Relaxed structures: YInO3

Hydrostatic pressure was applied to YInO3. The atoms and the lattice relaxed at each pressure.

YInO3 (Pnma), relaxed in r2SCAN-L (VASP):
{"group": "Pnma", "cell": {"a": 5.82, "b": 8.148, "c": 5.493}, "sites": [["In", "4a", 0, 0, 0], ["O", "4c", 0.071, 0.75, 0.1452], ["O", "8d", 0.1913, 0.5756, 0.6871], ["Y", "4c", 0.065, 0.25, 0.4767]]}

YInO3 (Pnma), relaxed in r2SCAN+D3(BJ)-ATM (our DFT code):
{"group": "Pnma", "cell": {"a": 5.803, "b": 8.087, "c": 5.474}, "sites": [["In", "4a", 0, 0, 0], ["O", "4c", 0.0688, 0.75, 0.143], ["O", "8d", 0.1909, 0.5741, 0.6866], ["Y", "4c", 0.0654, 0.25, 0.4772]]}

YInO3 (Pnma), relaxed in HISS+SOC (our DFT code):
{"group": "Pnma", "cell": {"a": 5.763, "b": 8.074, "c": 5.454}, "sites": [["In", "4a", 0, 0, 0], ["O", "4c", 0.0681, 0.75, 0.1415], ["O", "8d", 0.1929, 0.5744, 0.6893], ["Y", "4c", 0.0647, 0.25, 0.4765]]}

YInO3 (Pnma), at 1.5 GPa, relaxed in r2SCAN (our DFT code):
{"group": "Pnma", "cell": {"a": 5.801, "b": 8.075, "c": 5.47}, "sites": [["In", "4a", 0, 0, 0], ["O", "4c", 0.0688, 0.75, 0.143], ["O", "8d", 0.1907, 0.5739, 0.6863], ["Y", "4c", 0.0656, 0.25, 0.4773]]}

YInO3 (Pnma), at 1.5 GPa, relaxed in PBEsol (our DFT code):
{"group": "Pnma", "cell": {"a": 5.783, "b": 8.068, "c": 5.447}, "sites": [["In", "4a", 0, 0, 0], ["O", "4c", 0.0707, 0.75, 0.146], ["O", "8d", 0.191, 0.5757, 0.6865], ["Y", "4c", 0.0667, 0.25, 0.4758]]}

YInO3 (Pnma), at 1.5 GPa, relaxed in HSE06 (our DFT code):
{"group": "Pnma", "cell": {"a": 5.774, "b": 8.097, "c": 5.458}, "sites": [["In", "4a", 0, 0, 0], ["O", "4c", 0.0696, 0.75, 0.1435], ["O", "8d", 0.1919, 0.5751, 0.6882], ["Y", "4c", 0.0646, 0.25, 0.4764]]}

YInO3 (Pnma), at 1.5 GPa, relaxed in HISS+SOC (our DFT code):
{"group": "Pnma", "cell": {"a": 5.757, "b": 8.032, "c": 5.441}, "sites": [["In", "4a", 0, 0, 0], ["O", "4c", 0.0678, 0.75, 0.1413], ["O", "8d", 0.1922, 0.5738, 0.6883], ["Y", "4c", 0.0654, 0.25, 0.4769]]}

YInO3 (Pnma), at 3 GPa, relaxed in r2SCAN (our DFT code):
{"group": "Pnma", "cell": {"a": 5.794, "b": 8.033, "c": 5.457}, "sites": [["In", "4a", 0, 0, 0], ["O", "4c", 0.0684, 0.75, 0.1429], ["O", "8d", 0.1902, 0.5734, 0.6853], ["Y", "4c", 0.0664, 0.25, 0.4776]]}

YInO3 (Pnma), at 3 GPa, relaxed in PBEsol (our DFT code):
{"group": "Pnma", "cell": {"a": 5.778, "b": 8.021, "c": 5.434}, "sites": [["In", "4a", 0, 0, 0], ["O", "4c", 0.0704, 0.75, 0.1459], ["O", "8d", 0.1902, 0.575, 0.6853], ["Y", "4c", 0.0675, 0.25, 0.4762]]}

YInO3 (Pnma), at 3 GPa, relaxed in HSE06 (our DFT code):
{"group": "Pnma", "cell": {"a": 5.767, "b": 8.052, "c": 5.446}, "sites": [["In", "4a", 0, 0, 0], ["O", "4c", 0.0693, 0.75, 0.1434], ["O", "8d", 0.1912, 0.5746, 0.6871], ["Y", "4c", 0.0653, 0.25, 0.4768]]}

YInO3 (Pnma), at 3 GPa, relaxed in HISS+SOC (our DFT code):
{"group": "Pnma", "cell": {"a": 5.75, "b": 7.994, "c": 5.429}, "sites": [["In", "4a", 0, 0, 0], ["O", "4c", 0.0675, 0.75, 0.1412], ["O", "8d", 0.1916, 0.5733, 0.6873], ["Y", "4c", 0.066, 0.25, 0.4772]]}

YInO3 (Pnma), at 4.5 GPa, relaxed in r2SCAN (our DFT code):
{"group": "Pnma", "cell": {"a": 5.787, "b": 7.994, "c": 5.443}, "sites": [["In", "4a", 0, 0, 0], ["O", "4c", 0.0682, 0.75, 0.143], ["O", "8d", 0.1896, 0.5729, 0.6844], ["Y", "4c", 0.0671, 0.25, 0.4777]]}

YInO3 (Pnma), at 4.5 GPa, relaxed in PBEsol (our DFT code):
{"group": "Pnma", "cell": {"a": 5.772, "b": 7.977, "c": 5.42}, "sites": [["In", "4a", 0, 0, 0], ["O", "4c", 0.0701, 0.75, 0.146], ["O", "8d", 0.1896, 0.5744, 0.6843], ["Y", "4c", 0.0683, 0.25, 0.4764]]}

YInO3 (Pnma), at 4.5 GPa, relaxed in HSE06 (our DFT code):
{"group": "Pnma", "cell": {"a": 5.761, "b": 8.011, "c": 5.433}, "sites": [["In", "4a", 0, 0, 0], ["O", "4c", 0.069, 0.75, 0.1433], ["O", "8d", 0.1906, 0.574, 0.6861], ["Y", "4c", 0.066, 0.25, 0.4771]]}

YInO3 (Pnma), at 4.5 GPa, relaxed in HISS+SOC (our DFT code):
{"group": "Pnma", "cell": {"a": 5.743, "b": 7.957, "c": 5.417}, "sites": [["In", "4a", 0, 0, 0], ["O", "4c", 0.0672, 0.75, 0.1412], ["O", "8d", 0.191, 0.5729, 0.6864], ["Y", "4c", 0.0666, 0.25, 0.4775]]}

YInO3 (Pnma), at 6 GPa, relaxed in r2SCAN (our DFT code):
{"group": "Pnma", "cell": {"a": 5.78, "b": 7.958, "c": 5.429}, "sites": [["In", "4a", 0, 0, 0], ["O", "4c", 0.0679, 0.75, 0.1431], ["O", "8d", 0.1892, 0.5725, 0.6837], ["Y", "4c", 0.0678, 0.25, 0.4778]]}

YInO3 (Pnma), at 6 GPa, relaxed in PBEsol (our DFT code):
{"group": "Pnma", "cell": {"a": 5.767, "b": 7.936, "c": 5.406}, "sites": [["In", "4a", 0, 0, 0], ["O", "4c", 0.0698, 0.75, 0.1461], ["O", "8d", 0.189, 0.5739, 0.6833], ["Y", "4c", 0.0691, 0.25, 0.4765]]}

YInO3 (Pnma), at 6 GPa, relaxed in r2SCAN-L (VASP):
{"group": "Pnma", "cell": {"a": 5.794, "b": 7.972, "c": 5.437}, "sites": [["In", "4a", 0, 0, 0], ["O", "4c", 0.0698, 0.75, 0.1451], ["O", "8d", 0.1888, 0.5733, 0.683], ["Y", "4c", 0.068, 0.25, 0.4777]]}

YInO3 (Pnma), at 6 GPa, relaxed in r2SCAN+D3(BJ)-ATM (our DFT code):
{"group": "Pnma", "cell": {"a": 5.775, "b": 7.933, "c": 5.419}, "sites": [["In", "4a", 0, 0, 0], ["O", "4c", 0.0678, 0.75, 0.1432], ["O", "8d", 0.189, 0.5722, 0.6831], ["Y", "4c", 0.0683, 0.25, 0.4778]]}

YInO3 (Pnma), at 6 GPa, relaxed in HSE06 (our DFT code):
{"group": "Pnma", "cell": {"a": 5.755, "b": 7.973, "c": 5.42}, "sites": [["In", "4a", 0, 0, 0], ["O", "4c", 0.0687, 0.75, 0.1433], ["O", "8d", 0.19, 0.5736, 0.6852], ["Y", "4c", 0.0667, 0.25, 0.4773]]}

YInO3 (Pnma), at 6 GPa, relaxed in HISS+SOC (our DFT code):
{"group": "Pnma", "cell": {"a": 5.737, "b": 7.923, "c": 5.405}, "sites": [["In", "4a", 0, 0, 0], ["O", "4c", 0.067, 0.75, 0.1413], ["O", "8d", 0.1905, 0.5725, 0.6856], ["Y", "4c", 0.0673, 0.25, 0.4777]]}
